Relaxed structures: Fm-3m MgS(100) on Pbca HfO2(010)

2 cells of MgS(100) on 1 of HfO2(010), with [010] along [100]; the film is strained by +0.7% and −2.8% in the plane and +0.9% along its normal. The learned potential PET-MAD placed the film on the substrate, for up to three pairs of terminations. DFT then relaxed up to 6 Å on each side of the interface, with the rest of the substrate held and the rest of the film rigid, and the same atoms of each slab alone.

The interface (16 Hf, 14 Mg, 32 O and 14 S atoms), relaxed in r2SCAN+rVV10:
76
Lattice="5.037 0 0 0 5.2138 0 0 0 50.4" pbc="T T F"
O 2.057 3.417 6.89
O 4.573 4.408 6.892
Hf 3.691 2.945 7.898
Hf 1.172 4.876 7.897
O 2.486 1.197 8.705
O 5.004 1.41 8.706
O 0.038 3.901 9.319
O 2.557 3.921 9.318
Hf 3.79 0.232 10.153
Hf 1.271 2.375 10.153
O 0.634 0.657 11.096
O 3.152 1.951 11.098
O 0.655 3.249 11.912
O 3.173 4.573 11.912
Hf 3.807 2.79 12.853
Hf 1.288 5.031 12.853
O 5.025 1.242 13.767
O 2.506 1.365 13.767
O 2.531 3.849 14.236
O 0.012 3.972 14.236
Hf 3.749 0.183 15.15
Hf 1.23 2.424 15.15
O 1.856 0.645 16.083
O 4.375 1.962 16.083
O 1.856 3.252 16.903
O 4.375 4.569 16.903
Hf 3.749 2.79 17.837
Hf 1.23 5.031 17.837
O 2.531 1.242 18.751
O 0.012 1.365 18.751
O 5.025 3.849 19.219
O 2.506 3.972 19.219
Hf 3.807 0.183 20.133
Hf 1.288 2.424 20.133
O 0.662 0.642 21.068
O 3.18 1.965 21.068
O 0.654 3.258 21.888
O 3.173 4.563 21.888
Hf 3.802 2.808 22.824
Hf 1.283 5.013 22.824
O 0.03 1.283 23.689
O 2.548 1.325 23.689
O 2.504 3.793 24.234
O 5.022 4.029 24.234
Hf 3.709 0.262 25.102
Hf 1.19 2.346 25.102
O 1.802 0.551 25.894
O 4.32 2.057 25.893
Mg 1.613 0.105 27.794
Mg 4.132 2.503 27.794
S 1.631 2.762 27.776
S 4.149 5.06 27.776
S 1.602 0.035 30.406
Mg 1.601 2.646 30.4
S 4.121 2.574 30.406
Mg 4.119 5.177 30.4
Mg 1.603 0.001 33.016
S 4.121 0.001 33.016
S 1.603 2.608 33.016
Mg 4.121 2.608 33.016
S 1.603 0.001 35.629
Mg 4.121 0.001 35.629
Mg 1.603 2.608 35.629
S 4.121 2.608 35.629
Mg 1.603 0.001 38.242
S 4.121 0.001 38.242
S 1.603 2.608 38.242
Mg 4.121 2.608 38.242
S 4.121 2.605 40.822
S 1.603 5.212 40.822
Mg 4.121 0 40.906
Mg 1.602 2.607 40.906
Mg 1.601 0 43.342
Mg 4.12 2.607 43.342
S 1.602 2.605 43.532
S 4.121 5.212 43.532

The strained slab of Fm-3m MgS(100) alone (14 Mg and 14 S atoms), relaxed in r2SCAN+rVV10:
28
Lattice="5.037 0 0 0 5.2138 0 0 0 30.24" pbc="T T F"
S 1.603 2.605 7.203
S 4.121 5.212 7.203
Mg 4.121 2.606 7.397
Mg 1.603 5.213 7.397
Mg 4.122 0.001 9.846
Mg 1.603 2.607 9.846
S 1.603 0 9.912
S 4.122 2.607 9.912
Mg 1.605 0.004 12.507
S 4.123 0.004 12.507
S 1.605 2.611 12.507
Mg 4.123 2.611 12.507
S 1.605 0.004 15.12
Mg 4.123 0.004 15.12
Mg 1.605 2.611 15.12
S 4.123 2.611 15.12
Mg 1.605 0.004 17.733
S 4.123 0.004 17.733
S 1.605 2.611 17.733
Mg 4.123 2.611 17.733
S 1.604 0.001 20.313
S 4.123 2.608 20.313
Mg 4.122 0.003 20.397
Mg 1.604 2.61 20.397
Mg 1.603 0.003 22.833
Mg 4.121 2.61 22.833
S 4.122 0.001 23.023
S 1.604 2.608 23.023
